Relaxed structures from a DFT study of an adlayer of Cp on Ni/Si-terminated NiSi(111)

They can include metastable forms and reference structures, such as a clean host or a free molecule. Learned potentials proposed many of the starting structures, and made any amorphous part.

A slab (C30H30Ni42Si48), relaxed in rev-vdW-DF2 with the first 51 atoms held:
150
Lattice="12.2077 0 0 -3.6401 9.4845 0 0 0 27.5" pbc="T T F"
Si 10.925 0.632 6
Si 5.643 3.794 6
Si 0.36 6.955 6
Ni 10.224 2.833 6.214
Ni 4.942 5.995 6.214
Ni -0.341 9.156 6.214
Si 5.426 0.475 6.349
Si 0.144 3.637 6.349
Si 7.069 6.798 6.349
Si 1.746 1.488 6.425
Si 8.671 4.65 6.425
Si 3.389 7.811 6.425
Ni 3.874 2.291 6.56
Ni -1.409 5.453 6.56
Ni 5.516 8.614 6.56
Si 8.455 1.331 6.774
Si 3.172 4.492 6.774
Si -2.11 7.654 6.774
Ni 6.365 2.25 7.511
Ni 1.083 5.412 7.511
Ni 8.008 8.573 7.511
Ni -0.119 1.743 7.78
Ni 6.806 4.905 7.78
Ni 1.523 8.066 7.78
Si 9.998 2.662 8.517
Si 4.716 5.824 8.517
Si -0.567 8.985 8.517
Ni 2.372 1.702 8.731
Ni 9.297 4.863 8.731
Ni 4.015 8.025 8.731
Si 6.102 0.357 8.942
Si 4.499 2.505 8.866
Si 0.82 3.518 8.942
Si -0.783 5.667 8.866
Si 7.745 6.68 8.942
Si 6.142 8.828 8.866
Ni 8.229 1.16 9.077
Ni 2.947 4.321 9.077
Ni -2.336 7.483 9.077
Si 0.603 0.2 9.291
Si 7.528 3.361 9.291
Si 2.246 6.522 9.291
Ni 10.721 1.119 10.028
Ni 5.438 4.28 10.028
Ni 0.156 7.441 10.028
Ni 4.236 0.612 10.296
Ni -1.046 3.773 10.296
Ni 5.879 6.934 10.296
Si 2.147 1.531 11.033
Si 9.072 4.692 11.033
Si 3.789 7.854 11.033
Ni 6.706 0.582 11.341
Ni 1.424 3.744 11.341
Ni 8.349 6.905 11.341
Si 8.864 1.332 11.445
Si 5.201 2.388 11.375
Si 3.581 4.494 11.445
Si -0.082 5.55 11.375
Si -1.702 7.655 11.445
Si 6.843 8.711 11.375
Ni 0.445 0.001 11.557
Ni 7.37 3.162 11.557
Ni 2.087 6.324 11.557
Si -0.297 2.21 11.726
Si 6.628 5.371 11.726
Si 1.345 8.533 11.727
Ni 9.761 3.097 12.668
Ni 4.478 6.258 12.668
Ni -0.804 9.42 12.668
Ni 3.305 2.534 12.753
Ni -1.977 5.695 12.753
Ni 4.948 8.857 12.753
Ni 5.875 2.47 13.521
Ni 0.593 5.631 13.521
Ni 7.518 8.793 13.521
Si 9.684 1.018 13.868
Ni -0.467 1.926 13.891
Si 4.402 4.18 13.868
Ni 6.458 5.088 13.89
Si -0.88 7.341 13.868
Ni 1.176 8.249 13.891
Si 0.977 0.248 14.039
Si 6.65 0.278 13.989
Si 1.368 3.439 13.989
Si 7.902 3.41 14.038
Si 2.62 6.571 14.039
Si 8.293 6.6 13.989
Si 4.229 1.014 14.284
Si -1.053 4.175 14.284
Si 5.872 7.337 14.284
C 8.837 1.245 15.533
C 3.555 4.406 15.533
C -1.728 7.567 15.533
C 7.548 0.461 15.788
C 8.418 2.702 15.808
C 2.266 3.622 15.787
C 3.136 5.863 15.808
C 9.191 6.783 15.787
C -2.147 9.024 15.808
H 2.42 2.564 16.015
H 9.345 5.725 16.016
H 4.062 8.888 16.017
H 2.319 0.188 16.108
H -0.214 1.885 16.114
H 9.244 3.35 16.108
H 6.71 5.046 16.115
H 3.961 6.512 16.108
H 1.433 8.211 16.113
H 5.291 1.438 16.22
H 0.01 4.596 16.219
H 6.936 7.757 16.219
C 4.324 0.884 16.282
H 9.583 0.961 16.303
C -0.958 4.044 16.281
H 4.3 4.122 16.303
C 5.967 7.206 16.281
H -0.982 7.283 16.303
C -0.731 2.639 16.718
C 6.193 5.801 16.718
C 0.913 8.962 16.717
C 7.003 1.244 16.94
C 7.434 2.527 16.898
C 1.721 4.404 16.94
C 2.152 5.688 16.898
C 8.645 7.566 16.94
C -3.131 8.849 16.898
C 3.664 1.493 17.472
C -1.616 4.657 17.471
C 5.309 7.819 17.471
H 0.242 0.147 17.607
H 3.483 2.554 17.614
H 7.168 3.31 17.608
H -1.794 5.718 17.612
H 1.885 6.47 17.608
H 5.132 8.88 17.611
H 6.388 0.818 17.734
H 1.106 3.978 17.734
H 8.031 7.139 17.734
C 10.973 2.453 17.971
C 5.69 5.615 17.971
C 0.408 8.774 17.969
C 3.526 0.548 18.448
C 10.453 3.714 18.448
C 5.171 6.876 18.448
H 10.968 1.521 18.536
H 5.685 4.683 18.537
H 0.405 7.841 18.533
H 3.13 0.725 19.448
H 10.059 3.893 19.449
H 4.777 7.056 19.449

A slab (C30H30Ni42Si48), relaxed in rev-vdW-DF2 with the first 51 atoms held:
150
Lattice="12.2077 0 0 -3.6401 9.4845 0 0 0 27.5" pbc="T T F"
Si 10.925 0.632 6
Si 5.643 3.794 6
Si 0.36 6.955 6
Ni 10.224 2.833 6.214
Ni 4.942 5.995 6.214
Ni -0.341 9.156 6.214
Si 5.426 0.475 6.349
Si 0.144 3.637 6.349
Si 7.069 6.798 6.349
Si 1.746 1.488 6.425
Si 8.671 4.65 6.425
Si 3.389 7.811 6.425
Ni 3.874 2.291 6.56
Ni -1.409 5.453 6.56
Ni 5.516 8.614 6.56
Si 8.455 1.331 6.774
Si 3.172 4.492 6.774
Si -2.11 7.654 6.774
Ni 6.365 2.25 7.511
Ni 1.083 5.412 7.511
Ni 8.008 8.573 7.511
Ni -0.119 1.743 7.78
Ni 6.806 4.905 7.78
Ni 1.523 8.066 7.78
Si 9.998 2.662 8.517
Si 4.716 5.824 8.517
Si -0.567 8.985 8.517
Ni 2.372 1.702 8.731
Ni 9.297 4.863 8.731
Ni 4.015 8.025 8.731
Si 6.102 0.357 8.942
Si 4.499 2.505 8.866
Si 0.82 3.518 8.942
Si -0.783 5.667 8.866
Si 7.745 6.68 8.942
Si 6.142 8.828 8.866
Ni 8.229 1.16 9.077
Ni 2.947 4.321 9.077
Ni -2.336 7.483 9.077
Si 0.603 0.2 9.291
Si 7.528 3.361 9.291
Si 2.246 6.522 9.291
Ni 10.721 1.119 10.028
Ni 5.438 4.28 10.028
Ni 0.156 7.441 10.028
Ni 4.236 0.612 10.296
Ni -1.046 3.773 10.296
Ni 5.879 6.934 10.296
Si 2.147 1.531 11.033
Si 9.072 4.692 11.033
Si 3.789 7.854 11.033
Ni 8.351 6.9 11.25
Ni 6.709 0.577 11.25
Ni 1.426 3.738 11.25
Si 8.861 1.355 11.44
Si 5.151 2.392 11.449
Si 3.578 4.516 11.44
Si -0.132 5.554 11.449
Si -1.704 7.678 11.44
Si 6.793 8.716 11.449
Ni 7.315 3.158 11.53
Ni 2.033 6.32 11.529
Ni -3.25 9.482 11.53
Si -0.306 2.214 11.753
Si 6.62 5.376 11.753
Si 1.337 8.537 11.753
Ni 9.738 3.11 12.69
Ni 4.455 6.272 12.689
Ni -0.827 9.434 12.689
Ni 3.28 2.647 12.86
Ni -2.002 5.808 12.86
Ni 4.923 8.969 12.861
Si 6.524 0.283 13.635
Ni 5.777 2.53 13.619
Si 1.241 3.444 13.636
Ni 0.495 5.692 13.618
Si 8.166 6.605 13.634
Ni 7.421 8.853 13.618
Si 0.904 0.267 13.824
Si 7.829 3.427 13.824
Si 2.546 6.59 13.823
Ni -0.545 1.928 13.911
Ni 6.379 5.088 13.91
Ni 1.097 8.251 13.911
Si 9.519 1.12 14.193
Si 4.234 4.282 14.193
Si -1.048 7.445 14.192
Si 4.154 1.014 14.299
Si -1.127 4.175 14.299
Si 5.797 7.336 14.299
C 9.198 1.466 16.086
H 9.484 2.545 16.061
C 3.901 4.625 16.084
H 4.182 5.706 16.066
C -1.374 7.791 16.083
H -1.086 8.87 16.063
C 3.888 1.242 16.183
C -1.407 4.411 16.179
C 5.525 7.565 16.182
H 6.976 1.879 16.301
H 4.293 2.291 16.261
H 1.674 5.024 16.29
H 8.602 5 16.312
H -0.991 5.455 16.259
H 3.323 8.135 16.344
H 8.611 8.205 16.292
H 5.935 8.612 16.261
H 1.686 1.806 16.367
C 2.574 4.617 16.747
C -2.7 7.793 16.748
C 2.548 1.328 16.826
C 7.873 1.464 16.753
C 9.449 4.516 16.793
C 4.18 7.657 16.813
H 5.75 0.222 17.027
H 11.173 0.694 16.954
H 5.876 3.862 16.96
H 7.377 6.544 17.047
H 0.597 7.017 16.957
C 10.102 0.835 17.1
H 0.426 3.378 17.07
C 4.804 4 17.102
C -0.473 7.161 17.101
C 4.711 0.495 17.176
C -0.613 3.661 17.194
C 6.337 6.817 17.184
C 8.017 0.997 18.025
C 2.716 4.159 18.021
C -2.559 7.335 18.023
C 2.639 0.828 18.094
C 9.505 4.02 18.064
C 4.256 7.157 18.082
C 9.391 0.604 18.241
C 4.091 3.772 18.243
C -1.186 6.939 18.243
C 3.974 0.316 18.306
C 10.83 3.496 18.308
C 5.588 6.642 18.307
H 1.833 0.806 18.828
H 7.221 0.919 18.767
H 8.682 4.008 18.78
H 1.919 4.08 18.762
H 3.442 7.137 18.807
H 8.852 7.263 18.765
H 9.788 0.185 19.166
H -1.059 3.016 19.234
H 4.487 3.359 19.171
H 5.922 6.161 19.227
H -0.792 6.526 19.171
H 0.678 9.318 19.221
